Crystal record: InCuOTe (Pmm2)

This crystal was derived from ScCuOTe (Pmm2; itself a randomly generated crystal) by replacing Sc by In.

How was it computed?
PBEsol: plane-wave DFT (VASP), gave the structure

Computing times, on virtual CPUs of a shared server
Method | k-points | One run
PBEsol (VASP) | 10×9×8 | not given
MS2 (GPAW) | 10×9×8 | 3.4 min on 8 CPUs
HSE06 (VASP) | 6×5×5 | not given
One run is the wall time to compute the 4-atom cell from scratch, at fixed geometry with those k-points, plus any analysis of its bands, orbitals and charges, which differs between methods.

The cell's proportions changed by 27% as it relaxed. A machine-learned potential finds that this structure, once disturbed, distorts and gains at least 57 meV per atom. The density of states is a broadened average over interpolated bands, and can be 20% or more from the value at the Fermi level itself. The Fermi velocity is from interpolated bands, which at times puts it 10 to 20% too low.

Where are the atoms?
The crystal is orthorhombic, Pmm2 (No. 25), with a = 3.806 Å, b = 4.008 Å, c = 5.349 Å. Its sites are O 1b (0, 1/2, 0.576); In 1d (1/2, 1/2, 0.758); Cu 1a (0, 0, 0.435); Te 1c (1/2, 0, 0.124).

What does the calculation predict?
Property | PBEsol
Formation energy (eV/atom) | −0.435
Volume per atom (Å³) | 20.40
Density of states at E_F (states/eV per atom) | 0.31
Mean Fermi velocity (10⁵ m/s) | 4.3

It has no band gap in PBEsol, and the states at the Fermi level are mainly Te p and Cu d. Local-orbital PBE in the program CP2K disagrees on the volume per atom, giving 21.88 Å³. The machine-learned potential SevenNet-0 has no result, as it relaxes the crystal to another structure.

What is known of its stability?
At 0 K, local-orbital PBE in the program CP2K finds it unstable against strain.